Relaxed surfaces of Mn3Fe2SiC (Fd-3m)

Miller indices refer to the conventional cell with roughly a = 10.8 Å. A slab's termination, or an adsorbate's site, needn't be the most stable one. Unless it was free, the lattice is the bulk crystal's, which may come from another functional.

A (111) slab (8 C, 16 Fe, 24 Mn and 8 Si atoms, net moment 4.3 μB), relaxed in r2SCAN with the first 21 atoms held:
56
Lattice="7.6338 0 0 -3.8169 6.6111 0 0 0 25.3358" pbc="T T F"
Si 1.908 1.102 10.669
C 5.725 1.102 10.669
Si 0 4.407 10.669
Si 3.817 4.407 10.669
Fe -1.908 5.509 11.434
Mn 4.266 0.259 11.815
Mn 7.185 0.259 11.815
Mn 5.725 2.787 11.815
Fe 0.648 2.578 11.963
Fe 3.169 2.578 11.963
Fe 1.908 4.761 11.963
Mn 1.908 0.584 13.373
Mn -0.449 4.667 13.373
Mn 4.266 4.667 13.373
C 0 0 13.786
C 3.817 0 13.786
C -1.908 3.306 13.786
Si 1.908 3.306 13.786
Mn -0.449 1.945 14.198
Mn 4.266 1.945 14.198
Mn 1.908 6.028 14.198
Mn 4.271 0.262 7.234
Mn 7.179 0.262 7.234
Mn 5.725 2.781 7.234
Si -1.908 5.509 7.344
C -0.024 2.19 7.546
C 3.841 2.19 7.546
C 1.908 5.537 7.546
Mn 1.908 1.66 7.93
Mn 0.483 4.128 7.93
Mn 3.334 4.128 7.93
Fe -1.908 4.086 9.338
Fe -3.141 6.221 9.338
Fe -0.676 6.221 9.338
Mn -0.44 1.95 9.534
Mn 4.257 1.95 9.534
Mn 1.908 6.017 9.534
Fe 1.908 3.306 9.94
Fe 1.908 1.847 15.604
Fe 0.645 4.035 15.604
Fe 3.172 4.035 15.604
Mn -1.908 3.797 15.714
Mn -3.391 6.365 15.714
Mn -0.426 6.365 15.714
Fe 5.725 1.102 16.252
C -1.908 5.509 16.733
Si 0.062 2.24 17.001
Si 3.755 2.24 17.001
Si 1.908 5.437 17.001
Mn 1.908 0.558 17.922
Mn -0.471 4.679 17.922
Mn 4.288 4.679 17.922
Fe 1.908 3.306 18.049
Fe 4.49 0.389 18.313
Fe 6.961 0.389 18.313
Fe 5.725 2.528 18.313

A (110) slab (12 C, 24 Fe, 36 Mn and 12 Si atoms), relaxed in r2SCAN with the first 38 atoms held:
84
Lattice="7.6338 0 0 0 10.7959 0 0 0 25.5315" pbc="T T F"
Fe 5.725 0.458 10.758
Fe 1.908 10.338 10.758
Mn 0.449 4.048 10.957
Mn 3.368 4.048 10.957
Mn 4.266 6.747 10.957
Mn 7.185 6.747 10.957
C 1.908 2.699 11.406
Si 5.725 2.699 11.406
Si 1.908 8.097 11.406
C 5.725 8.097 11.406
Mn 0.449 1.349 11.855
Mn 3.368 1.349 11.855
Mn 4.266 9.446 11.855
Mn 7.185 9.446 11.855
Fe 5.725 4.94 12.054
Fe 1.908 5.856 12.054
C 0 0 13.314
C 3.817 0 13.314
Mn 5.725 0.715 13.314
Fe 4.465 3.157 13.314
Fe 6.986 3.157 13.314
Mn 1.908 3.414 13.314
Si 0 5.398 13.314
Si 3.817 5.398 13.314
Mn 5.725 7.382 13.314
Fe 0.648 7.639 13.314
Fe 3.169 7.639 13.314
Mn 1.908 10.081 13.314
Fe 5.725 4.94 14.575
Fe 1.908 5.856 14.575
Mn 0.449 1.349 14.774
Mn 3.368 1.349 14.774
Mn 4.266 9.446 14.774
Mn 7.185 9.446 14.774
C 1.908 2.699 15.223
Si 5.725 2.699 15.223
Si 1.908 8.097 15.223
C 5.725 8.097 15.223
Mn 0.455 1.41 7.212
Mn 3.362 1.41 7.212
Mn 4.272 9.386 7.212
Mn 7.178 9.386 7.212
Si 5.725 2.92 7.454
Si 1.908 7.876 7.454
C 1.908 2.786 7.615
C 5.725 8.009 7.616
Fe 5.725 0.536 8.146
Mn 0.432 4.015 8.076
Mn 3.385 4.015 8.076
Mn 4.249 6.781 8.076
Mn 7.202 6.781 8.076
Fe 1.908 10.26 8.146
Si 0 0 9.468
Si 3.817 0 9.468
Mn 1.908 1.97 9.5
Fe 4.507 2.228 9.47
Fe 6.944 2.228 9.47
Mn 5.725 4.677 9.51
C 0 5.398 9.486
C 3.817 5.398 9.486
Mn 1.908 6.118 9.51
Fe 0.69 8.568 9.47
Fe 3.127 8.568 9.47
Mn 5.725 8.825 9.5
Mn 0.451 4.039 15.634
Mn 3.366 4.039 15.634
Mn 4.267 6.757 15.634
Mn 7.183 6.757 15.634
Fe 5.725 0.499 15.93
Fe 1.908 10.297 15.929
C 0 5.398 16.96
C 3.817 5.398 16.96
Mn 1.908 1.854 17.068
Mn 5.725 4.832 17.081
Mn 1.908 5.964 17.081
Mn 5.725 8.942 17.068
Si 0 0 17.209
Si 3.817 0 17.209
Fe 4.515 2.414 17.297
Fe 6.936 2.414 17.297
Fe 0.698 8.382 17.297
Fe 3.119 8.382 17.297
Fe 5.725 0.663 18.392
Fe 1.908 10.132 18.393

A (311) slab (16 C, 32 Fe, 48 Mn and 16 Si atoms, net moment 0.1 μB), relaxed in r2SCAN with the first 53 atoms held:
112
Lattice="7.6338 0 0 -3.8169 12.6593 0 0 0 28.2523" pbc="T T F"
Fe 5.725 4.397 11.347
Mn 1.908 7.21 11.376
Mn -0.449 8.801 11.424
Mn 4.266 8.801 11.424
Fe 0.648 11.313 11.623
Fe 3.169 11.313 11.623
Mn -1.908 11.204 11.855
C 1.908 0.575 12.023
Si 5.725 0.575 12.023
C 0 6.905 12.023
C 3.817 6.905 12.023
Mn 1.908 2.606 12.19
Fe -0.648 2.497 12.422
Fe 4.465 2.497 12.422
Mn 0.449 5.009 12.621
Mn 3.368 5.009 12.621
Mn -1.908 6.6 12.669
Fe 1.908 9.413 12.698
Mn 0.449 0.406 13.435
Mn 3.368 0.406 13.435
Fe -1.908 9.022 13.527
C 1.908 4.028 13.65
Si 5.725 4.028 13.65
Si 0 10.358 13.65
Si 3.817 10.358 13.65
Fe 1.908 11.693 13.773
Mn 0.449 7.65 13.866
Mn 3.368 7.65 13.866
Mn 5.725 1.456 14.631
Fe -1.908 11.302 14.602
Mn 0.449 3.046 14.679
Mn 3.368 3.046 14.679
Fe -0.648 5.559 14.878
Fe 4.465 5.559 14.878
Mn 1.908 5.449 15.11
C 0 1.151 15.278
C 3.817 1.151 15.278
Si -1.908 7.48 15.278
C 1.908 7.48 15.278
Mn 1.908 9.511 15.445
Fe -0.648 9.402 15.677
Fe 4.465 9.402 15.677
Mn 1.908 0.846 15.924
Mn 0.449 11.914 15.876
Mn 3.368 11.914 15.876
Fe 5.725 3.659 15.953
Mn 0.449 7.311 16.69
Mn 3.368 7.311 16.69
Fe 1.908 3.268 16.782
Si 0 4.603 16.905
Si 3.817 4.603 16.905
Si -1.908 10.933 16.905
C 1.908 10.933 16.905
C 5.725 2.974 7.702
Fe 0.672 4.355 8.224
Fe 3.144 4.355 8.224
Mn 1.908 0.229 8.287
Mn -0.457 1.82 8.273
Mn 4.274 1.82 8.273
Si 1.908 6.367 8.71
C 0.003 12.588 8.799
C 3.814 12.588 8.799
Mn 5.725 4.359 8.887
C 5.725 6.302 8.88
Fe 0.677 8.305 9.034
Fe 3.14 8.305 9.034
Mn -1.908 8.223 9.1
Fe 1.908 2.518 9.282
Mn -0.44 10.785 9.434
Mn 4.257 10.785 9.434
Mn 1.908 12.367 9.411
Mn -0.413 6.164 10.17
Mn 4.23 6.164 10.17
Si 1.908 9.863 10.235
Fe 5.725 2.138 10.324
Si 0.04 3.467 10.387
Si 3.777 3.467 10.387
Fe 1.908 4.783 10.433
C -1.908 9.804 10.375
Mn 0.445 0.761 10.627
Mn 3.372 0.761 10.627
Fe 5.725 5.935 17.035
Mn -0.415 1.912 17.095
Mn 4.232 1.912 17.095
Fe 1.908 5.53 17.838
Mn -1.908 8.356 17.926
Mn 0.449 9.992 17.939
Mn 3.368 9.992 17.939
Fe -3.158 12.489 18.15
Fe -0.658 12.489 18.15
Mn 1.908 12.357 18.316
C 5.725 1.712 18.386
C 0.072 8.105 18.46
C 3.745 8.105 18.46
Si 1.908 1.82 18.596
Mn 5.725 3.768 18.633
Fe 0.698 3.8 19.11
Fe 3.119 3.8 19.11
Mn -0.416 6.18 19.104
Mn 4.233 6.18 19.104
Mn 1.908 7.8 19.114
Fe -1.908 10.653 19.272
Mn 4.302 1.468 19.867
Mn 7.149 1.468 19.867
Si 1.908 5.635 20.212
Fe 1.908 10.151 20.151
Fe 1.908 0.15 20.251
Mn -0.366 8.902 20.311
Mn 4.183 8.902 20.311
Si 0.047 11.5 20.274
Si 3.77 11.5 20.274
Fe 1.908 12.418 21.234

A (100) slab (8 C, 16 Fe, 24 Mn and 8 Si atoms, net moment 4.5 μB), relaxed in r2SCAN with the first 23 atoms held:
56
Lattice="7.6338 0 0 0 7.6338 0 0 0 24.4411" pbc="T T F"
Mn 1.908 0 10.474
Fe 1.908 2.557 10.73
Fe 1.908 5.077 10.73
C 0 0 11.188
C 3.817 0 11.188
Si 0 3.817 11.188
Si 3.817 3.817 11.188
Fe 5.725 2.557 11.647
Fe 5.725 5.077 11.647
Mn 5.725 0 11.903
Mn 0.449 1.46 12.538
Mn 3.368 1.46 12.538
Mn 0.449 6.174 12.538
Mn 3.368 6.174 12.538
Mn 1.908 3.817 13.173
Fe 4.465 3.817 13.429
Fe 6.986 3.817 13.429
C 1.908 1.908 13.887
Si 5.725 1.908 13.887
C 1.908 5.725 13.887
Si 5.725 5.725 13.887
Fe 4.465 0 14.346
Fe 6.986 0 14.346
Mn 4.291 2.315 7.244
Mn 7.16 2.315 7.244
Mn 4.291 5.318 7.244
Mn 7.16 5.318 7.244
Fe 0.634 0 7.876
Fe 3.182 0 7.876
Mn 5.725 0 7.967
Si 1.908 1.867 8.372
Si 1.908 5.767 8.372
C 5.725 1.829 8.645
C 5.725 5.805 8.645
Fe 0.717 3.817 8.947
Fe 3.1 3.817 8.947
Mn 5.725 3.817 9.173
Mn 4.222 1.458 9.876
Mn 7.228 1.458 9.876
Mn 4.222 6.176 9.876
Mn 7.228 6.176 9.876
Mn 1.908 0 14.561
Mn 0.408 2.305 15.206
Mn 3.409 2.305 15.206
Mn 0.408 5.329 15.206
Mn 3.409 5.329 15.206
Mn 5.725 3.817 15.796
Fe 5.725 1.182 16.205
Fe 5.725 6.452 16.205
C 3.827 3.817 16.383
C 7.624 3.817 16.383
Si 0.068 0 16.602
Si 3.749 0 16.602
Mn 1.908 3.817 16.903
Fe 1.908 1.251 17.124
Fe 1.908 6.383 17.124
